Relaxed structures from a DFT study of the reaction Ti* + TaCl5(g) → [1 Ta in Ti's place, with 1 Cl adsorbed]* + TiCl4(g) at a top Ti atom (originally bonded to 5 O) on bare anatase TiO2(101)

They can include metastable forms and reference structures, such as a clean host or a free molecule. Learned potentials proposed many of the starting structures, and made any amorphous part.

A slab (ClO128TaTi63), relaxed in r2SCAN+rVV10 with the first 48 atoms held:
193
Lattice="12.7285 0 0 -3.7716 12.1569 0 0 0 32.5" pbc="T T F"
O 11.499 0.903 6
O 6.255 2.423 6
O 1.01 3.942 6
O 8.494 5.462 6
O 3.249 6.982 6
O -1.995 8.501 6
O 5.488 10.021 6
O 0.244 11.54 6
O 8.688 0.63 6.66
O 3.443 2.15 6.66
O 10.927 3.67 6.66
O 5.682 5.189 6.66
O 0.438 6.709 6.66
O 7.922 8.229 6.66
O 2.677 9.748 6.66
O -2.568 11.268 6.66
Ti 2.732 0.33 6.878
Ti 10.216 1.849 6.878
Ti 4.971 3.369 6.878
Ti -0.273 4.889 6.878
Ti 7.211 6.408 6.878
Ti 1.966 7.928 6.878
Ti 9.45 9.448 6.878
Ti 4.205 10.967 6.878
Ti 12.449 0.203 7.408
O 1.151 1.494 7.402
Ti 7.205 1.722 7.408
O 8.635 3.014 7.402
Ti 1.96 3.242 7.408
O 3.39 4.533 7.402
Ti 9.444 4.762 7.408
O -1.854 6.053 7.402
Ti 4.199 6.281 7.408
O 5.63 7.573 7.402
Ti -1.045 7.801 7.408
O 0.385 9.092 7.402
Ti 6.439 9.32 7.408
O 7.869 10.612 7.402
Ti 1.194 10.84 7.408
O 2.624 12.132 7.402
O 10.98 1.286 8.378
O 5.735 2.806 8.378
O 0.491 4.326 8.378
O 7.974 5.845 8.378
O 2.73 7.365 8.378
O -2.515 8.884 8.378
O 4.969 10.404 8.378
O -0.276 11.924 8.378
O 7.549 1.466 9.45
O 2.303 2.99 9.447
O 9.788 4.509 9.448
O 4.54 6.029 9.449
O -0.698 7.549 9.45
O 6.781 9.071 9.449
O -3.707 12.108 9.447
O 1.544 10.583 9.466
Ti 11.384 0.987 10.321
Ti 6.138 2.505 10.322
Ti 0.896 4.028 10.321
Ti 8.378 5.548 10.321
Ti 3.133 7.07 10.321
Ti -2.108 8.588 10.322
Ti 5.37 10.107 10.321
Ti 0.149 11.61 10.318
O 4.702 1.22 10.382
O -0.548 2.747 10.377
O 6.937 4.264 10.379
O 1.693 5.785 10.38
O 9.178 7.304 10.379
O 3.932 8.823 10.385
O -1.306 10.342 10.382
O 6.17 11.863 10.38
O 2.375 0.593 10.923
O 9.857 2.112 10.933
O 4.613 3.63 10.925
O -0.631 5.154 10.933
O 6.851 6.673 10.921
O 1.61 8.191 10.942
O 9.093 9.713 10.925
O 3.848 11.228 10.942
Ti 8.429 0.823 10.989
Ti 3.182 2.333 10.983
Ti 10.669 3.861 10.985
Ti 5.424 5.377 10.982
Ti 0.179 6.9 10.989
Ti 7.666 8.42 10.981
Ti 2.43 9.931 11.038
Ti -2.82 11.463 10.983
O 12.242 0.359 11.841
O 6.995 1.875 11.845
O 1.751 3.395 11.841
O 9.234 4.917 11.842
O 3.992 6.444 11.847
O -1.252 7.957 11.845
O 6.222 9.472 11.847
O 0.989 10.992 11.859
O 3.523 2.088 12.95
O 5.763 5.133 12.942
O 8 8.169 12.943
O -2.485 11.21 12.95
O 8.765 0.562 12.959
O 11.007 3.611 12.952
O 0.527 6.655 12.959
O 2.772 9.678 13.006
Ti 12.579 0.108 13.806
Ti 7.33 1.622 13.812
Ti 2.089 3.147 13.806
Ti 9.573 4.667 13.807
Ti 4.321 6.195 13.802
Ti -0.912 7.712 13.812
Ti 6.558 9.231 13.802
Ti 1.355 10.723 13.81
O 5.907 0.329 13.877
O 0.66 1.856 13.866
O 8.147 3.371 13.864
O 2.895 4.901 13.861
O 10.389 6.413 13.864
O 5.138 7.935 13.902
O -0.098 9.454 13.877
O 7.371 10.976 13.861
O 11.065 1.226 14.412
O 5.82 2.74 14.408
O 0.574 4.262 14.412
O 8.06 5.782 14.406
O -2.427 8.823 14.408
O -0.191 11.861 14.425
Ti 4.373 1.45 14.471
Ti -0.867 2.981 14.474
Ti 6.62 4.494 14.454
Ti 1.371 6.017 14.481
O 2.823 7.296 14.47
Ti 8.864 7.54 14.454
O 5.062 10.335 14.47
Ti -1.623 10.588 14.471
Ti 5.853 12.101 14.482
Ti 3.64 9.039 14.624
O 2.968 2.501 15.342
O 10.452 4.02 15.346
O 5.207 5.526 15.332
O 7.46 8.583 15.332
O -3.044 11.618 15.342
O 8.208 0.981 15.352
O -0.04 7.063 15.352
O 2.194 10.105 15.386
O 4.782 1.182 16.422
O -0.467 2.687 16.421
O 7.016 4.214 16.408
O 1.735 5.693 16.426
O 9.248 7.244 16.409
O -1.246 10.276 16.422
O 6.271 11.849 16.426
O 3.997 8.776 16.548
Ti 5.534 5.277 17.34
Ti 7.794 8.345 17.34
Ti 8.541 0.747 17.39
O 1.875 0.961 17.377
Ti 3.306 2.245 17.383
O 9.351 2.493 17.387
Ti 10.783 3.776 17.385
O 4.104 4.003 17.381
O -1.144 5.523 17.387
Ti 0.284 6.815 17.39
O 6.307 7.074 17.381
O 1.092 8.561 17.404
Ti 2.516 9.868 17.377
O 8.586 10.088 17.381
Ti -2.699 11.371 17.382
O 3.342 11.614 17.404
Ti 5.536 0.614 17.925
Ti 0.289 2.129 17.924
Ti 7.77 3.658 17.921
Ti 2.494 5.139 17.925
Ti 10.003 6.688 17.921
Ti -0.481 9.725 17.925
Ti 7.026 11.289 17.925
O 7.066 1.84 18.146
O 9.299 4.869 18.146
O 4.013 6.373 18.106
O -1.198 7.9 18.145
O 6.296 9.472 18.105
O 1.025 10.965 18.117
O 12.324 0.312 18.156
O 1.819 3.33 18.157
Ta 4.803 8.182 18.316
O 9.496 0.048 18.8
O 4.247 1.561 18.797
O 11.733 3.076 18.795
O 6.472 4.608 18.768
O 1.234 6.11 18.8
O 8.711 7.646 18.768
O -1.767 10.674 18.797
O 3.359 9.246 18.899
Cl 5.475 7.686 20.488
